Relaxed crystal structures

HgAu2Se2 (C2/m), relaxed in optB86b-vdW:
{"group": "C2/m", "cell": {"a": 7.881, "b": 7.309, "c": 4.684, "beta": 103.65}, "sites": [["Hg", "2a", 0, 0, 0], ["Au", "4f", 0.25, 0.25, 0.5], ["Se", "4i", 0.2923, 0, 0.857]]}

K2HgO2 (I4/mmm), relaxed in optB86b-vdW:
{"group": "I4/mmm", "cell": {"a": 3.888, "c": 13.969}, "sites": [["K", "4e", 0, 0, 0.3305], ["Hg", "2a", 0, 0, 0], ["O", "4e", 0, 0, 0.1418]]}

Rb2HgTe2 (Ibam), relaxed in optB86b-vdW:
{"group": "Ibam", "cell": {"a": 7.554, "b": 14.701, "c": 7.419}, "sites": [["Rb", "8j", 0.1885, 0.3608, 0], ["Hg", "4a", 0, 0, 0.25], ["Te", "8j", 0.2024, 0.1113, 0]]}

Na2HgTe2 (Ibam), relaxed in optB86b-vdW:
{"group": "Ibam", "cell": {"a": 7.281, "b": 12.523, "c": 6.768}, "sites": [["Na", "8j", 0.1668, 0.3764, 0], ["Hg", "4a", 0, 0, 0.25], ["Te", "8j", 0.2344, 0.131, 0]]}

Ag2HgI2 (C2/m), relaxed in optB86b-vdW:
{"group": "C2/m", "cell": {"a": 18.309, "b": 4.755, "c": 7.629, "beta": 104.39}, "sites": [["Ag", "4i", 0.1108, 0, 0.1527], ["Ag", "4i", 0.4179, 0, 0.3864], ["Hg", "4i", 0.2736, 0, 0.1267], ["I", "4i", 0.0462, 0, 0.774], ["I", "4i", 0.3403, 0, 0.6568]]}

Ag2HgI2 (R-3m), relaxed in optB86b-vdW:
{"group": "R-3m", "cell": {"a": 4.869, "c": 27.01}, "sites": [["Ag", "6c", 0, 0, 0.1078], ["Hg", "3a", 0, 0, 0], ["I", "6c", 0, 0, 0.2265]]}
